Relaxed structures from a DFT study of these cases:
- tricarbonyl(2,3-dimethylbutadiene)ruthenium adsorbed on a full inhibitor layer of aniline (bound by aniline → C6H6N* + ½ H2; 4.5 per nm²) on bare TiN(100)
- the reaction Ru(dmbd)(CO)3 → Ru(dmbd)(CO)2* + CO* (Ru(dmbd)(CO)3 = tricarbonyl(2,3-dimethylbutadiene)ruthenium) at a full inhibitor layer of aniline (bound by aniline → C6H6N* + ½ H2; 4.5 per nm²) on bare TiN(100)
- the reaction [C6H6N]* + Ru(dmbd)(CO)3 → [C6H6N]Ru(dmbd)(CO)2* + CO (Ru(dmbd)(CO)3 = tricarbonyl(2,3-dimethylbutadiene)ruthenium) at a full inhibitor layer of aniline (bound by aniline → C6H6N* + ½ H2; 4.5 per nm²) on bare TiN(100)
- the reaction Ru(dmbd)(CO)3 → Ru(CO)3* + dmbd* (Ru(dmbd)(CO)3 = tricarbonyl(2,3-dimethylbutadiene)ruthenium) at a full inhibitor layer of aniline (bound by aniline → C6H6N* + ½ H2; 4.5 per nm²) on bare TiN(100)
- tricarbonyl(2,3-dimethylbutadiene)ruthenium adsorbed on a full inhibitor layer of aniline (bound by aniline → C6H6N* + ½ H2; 4.5 per nm²), less one molecule per cell, on bare TiN(100)
- the reaction Ru(dmbd)(CO)3 → Ru(dmbd)(CO)2* + CO* (Ru(dmbd)(CO)3 = tricarbonyl(2,3-dimethylbutadiene)ruthenium) at a full inhibitor layer of aniline (bound by aniline → C6H6N* + ½ H2; 4.5 per nm²), less one molecule per cell, on bare TiN(100)
- the reaction [C6H6N]* + Ru(dmbd)(CO)3 → [C6H6N]Ru(dmbd)(CO)2* + CO (Ru(dmbd)(CO)3 = tricarbonyl(2,3-dimethylbutadiene)ruthenium) at a full inhibitor layer of aniline (bound by aniline → C6H6N* + ½ H2; 4.5 per nm²), less one molecule per cell, on bare TiN(100)

They can include metastable forms and reference structures, such as a clean host or a free molecule. Learned potentials proposed many of the starting structures, and made any amorphous part.

A slab (C50H52N87O2RuTi80), relaxed in r2SCAN+rVV10 with the first 80 atoms held:
272
Lattice="13.3585 0 0 0 13.3585 0 0 0 30" pbc="T T F"
N 0 0 6
N 6.679 0 6
Ti 4.676 0.668 6
Ti 11.355 0.668 6
N 2.672 1.336 6
N 9.351 1.336 6
Ti 0.668 2.004 6
Ti 7.347 2.004 6
N 5.343 2.672 6
N 12.023 2.672 6
Ti 3.34 3.34 6
Ti 10.019 3.34 6
N 1.336 4.008 6
N 8.015 4.008 6
Ti 6.011 4.676 6
Ti 12.691 4.676 6
N 4.008 5.343 6
N 10.687 5.343 6
Ti 2.004 6.011 6
Ti 8.683 6.011 6
N 0 6.679 6
N 6.679 6.679 6
Ti 4.676 7.347 6
Ti 11.355 7.347 6
N 2.672 8.015 6
N 9.351 8.015 6
Ti 0.668 8.683 6
Ti 7.347 8.683 6
N 5.343 9.351 6
N 12.023 9.351 6
Ti 3.34 10.019 6
Ti 10.019 10.019 6
N 1.336 10.687 6
N 8.015 10.687 6
Ti 6.011 11.355 6
Ti 12.691 11.355 6
N 4.008 12.023 6
N 10.687 12.023 6
Ti 2.004 12.691 6
Ti 8.683 12.691 6
Ti 0 0 8.112
Ti 6.679 0 8.112
N 4.676 0.668 8.112
N 11.355 0.668 8.112
Ti 2.672 1.336 8.112
Ti 9.351 1.336 8.112
N 0.668 2.004 8.112
N 7.347 2.004 8.112
Ti 5.343 2.672 8.112
Ti 12.023 2.672 8.112
N 3.34 3.34 8.112
N 10.019 3.34 8.112
Ti 1.336 4.008 8.112
Ti 8.015 4.008 8.112
N 6.011 4.676 8.112
N 12.691 4.676 8.112
Ti 4.008 5.343 8.112
Ti 10.687 5.343 8.112
N 2.004 6.011 8.112
N 8.683 6.011 8.112
Ti 0 6.679 8.112
Ti 6.679 6.679 8.112
N 4.676 7.347 8.112
N 11.355 7.347 8.112
Ti 2.672 8.015 8.112
Ti 9.351 8.015 8.112
N 0.668 8.683 8.112
N 7.347 8.683 8.112
Ti 5.343 9.351 8.112
Ti 12.023 9.351 8.112
N 3.34 10.019 8.112
N 10.019 10.019 8.112
Ti 1.336 10.687 8.112
Ti 8.015 10.687 8.112
N 6.011 11.355 8.112
N 12.691 11.355 8.112
Ti 4.008 12.023 8.112
Ti 10.687 12.023 8.112
N 2.004 12.691 8.112
N 8.683 12.691 8.112
Ti 4.699 0.674 10.234
Ti 11.364 0.661 10.229
N 2.678 1.337 10.247
N 9.348 1.332 10.241
Ti 0.67 2.019 10.216
N 12.019 2.672 10.244
Ti 10.003 3.346 10.224
Ti 12.719 4.669 10.238
N 10.685 5.338 10.239
Ti 1.964 6.007 10.24
Ti 8.638 5.998 10.22
Ti 4.709 7.321 10.208
Ti 11.394 7.322 10.218
N 2.679 8.008 10.232
N 9.361 8.006 10.236
Ti 0.668 8.675 10.216
Ti 7.349 8.685 10.215
N 12.012 9.347 10.231
N 5.335 9.362 10.234
Ti 3.3 10.032 10.224
Ti 9.98 10.036 10.22
Ti 12.732 11.338 10.226
Ti 6.056 11.375 10.23
N 4.011 12.026 10.246
N 10.685 12.021 10.243
Ti 1.979 12.677 10.226
Ti 8.641 12.686 10.221
N 13.356 13.356 10.238
N 6.674 0.012 10.269
Ti 7.334 2.014 10.262
N 5.339 2.685 10.266
Ti 3.343 3.364 10.257
N 1.345 4.007 10.26
N 8.016 4 10.267
Ti 6.041 4.684 10.255
N 4.009 5.349 10.257
N 0.001 6.673 10.254
N 6.682 6.682 10.267
N 1.335 10.678 10.255
N 8.014 10.687 10.253
Ti 2.645 1.344 12.245
Ti 9.356 1.345 12.235
Ti 10.699 5.32 12.224
Ti 2.655 8.019 12.215
Ti 9.361 8.013 12.214
Ti 12.035 9.344 12.215
Ti 5.339 9.351 12.204
Ti 3.976 12.027 12.235
Ti 10.683 12.02 12.228
N 11.339 0.648 12.32
N 4.63 0.666 12.319
N 0.665 1.985 12.257
Ti 12.048 2.631 12.277
Ti 5.331 2.685 12.325
N 10.047 3.316 12.32
Ti 4.019 5.391 12.297
N 8.703 6.02 12.316
N 11.353 7.346 12.326
N 4.675 7.386 12.266
N 0.665 8.665 12.277
N 7.356 8.694 12.26
N 10.02 10.006 12.336
N 2.006 12.68 12.334
N 8.7 12.695 12.329
Ti 13.353 13.315 12.277
N 7.349 2.017 12.356
N 3.338 3.347 12.363
Ti 1.367 4.028 12.397
N 6.02 4.716 12.39
N 12.681 4.661 12.351
N 1.998 6.027 12.368
N 3.345 10.011 12.369
N 12.674 11.336 12.362
N 6.004 11.352 12.366
Ti 8.049 4.025 12.534
Ti 13.321 6.669 12.543
Ti 1.349 10.644 12.517
Ti 8.046 10.674 12.535
Ti 6.637 13.335 12.524
Ti 6.687 6.7 12.573
H 8.623 1.506 14.392
H 7.129 8.208 14.403
N 6.473 0.197 14.48
N 8.371 4.155 14.501
O 4.039 6.098 14.496
H 10.595 6.343 14.453
N 13.278 6.774 14.531
N 6.816 7.241 14.496
H 10.653 10.275 14.52
N 1.188 10.502 14.502
N 8.003 10.655 14.517
O 5.136 2.74 14.614
H 3.01 8.499 14.61
H 6.896 1.091 14.707
N 1.289 3.848 14.69
H 4.919 11.359 14.695
H 8.301 5.116 14.823
H 7.061 10.898 14.821
H 0.416 11.099 14.777
C 12.645 2.462 14.916
C 0.691 2.623 14.881
H 0.617 4.601 14.861
H 0.85 6.987 14.891
C 12.905 0.046 15.047
C 12.104 1.189 15.004
C 1.488 1.464 14.974
H 2.564 1.568 15.039
H 11.999 3.338 14.971
C 0.934 0.205 15.072
H 11.036 1.08 15.054
H 12.426 12.444 15.192
H 1.596 12.713 15.166
C 8.904 1.944 15.346
C 4.218 3.051 15.285
C 3.615 5.373 15.318
C 10.973 6.787 15.369
C 8.796 3.335 15.514
C 12.349 7.034 15.522
C 10.248 10.597 15.472
C 2.629 8.841 15.57
C 1.715 9.912 15.623
C 8.857 10.781 15.592
C 5.096 11.903 15.622
C 5.864 13.085 15.605
H 6.361 4.891 15.756
C 6.589 7.03 15.844
H 9.275 0.026 16.215
Ru 2.924 3.972 16.232
H 9.008 6.949 16.198
H 6.741 9.124 16.302
C 9.249 1.096 16.389
C 6.394 5.759 16.403
C 10.065 7.105 16.369
H 12.14 10.527 16.45
C 11.086 10.745 16.565
H 3.83 7.44 16.662
C 6.611 8.134 16.721
C 3.108 8.243 16.729
C 6.037 0.4 16.839
H 6.596 1.33 16.848
C 9.121 3.835 16.797
C 12.76 7.561 16.764
H 4.097 10.438 16.806
C 4.634 11.372 16.819
H 0.454 7.761 16.919
C 1.352 10.372 16.911
C 8.362 11.101 16.874
H 9.064 4.899 16.975
H 0.693 11.232 16.99
H 7.297 11.241 17.01
H 12.68 3.823 17.374
H 0.773 5.643 17.354
C 9.556 1.608 17.64
H 13.227 2.153 17.605
C 10.491 7.622 17.585
C 1.632 5.066 17.673
C 9.495 2.99 17.825
C 6.299 5.606 17.779
C 11.853 7.831 17.774
C 10.587 11.101 17.812
H 3.248 0.854 17.949
H 1.485 0.943 17.974
C 13.336 3.177 17.959
C 1.386 3.684 17.955
C 2.703 8.689 17.984
C 9.213 11.265 17.954
C 4.887 12.004 18.03
C 5.577 13.216 18.023
C 3.784 3.539 18.133
C 6.489 7.975 18.088
C 1.829 9.769 18.06
C 2.502 2.848 18.159
H 4.658 2.895 18.158
H 6.201 4.608 18.186
H 2.352 5.629 18.256
H 9.83 0.943 18.45
C 2.397 1.373 18.388
H 9.77 7.874 18.352
C 6.344 6.701 18.634
H 3.895 4.434 18.741
H 12.219 8.239 18.71
H 6.515 8.852 18.726
H 11.252 11.211 18.661
H 9.735 3.42 18.792
H 3.09 8.218 18.878
H 8.789 11.527 18.918
H 5.761 0.385 18.953
H 12.97 3.21 18.991
H 1.522 10.155 19.027
H 4.532 11.568 18.955
H 2.408 1.156 19.462
H 6.273 6.564 19.707
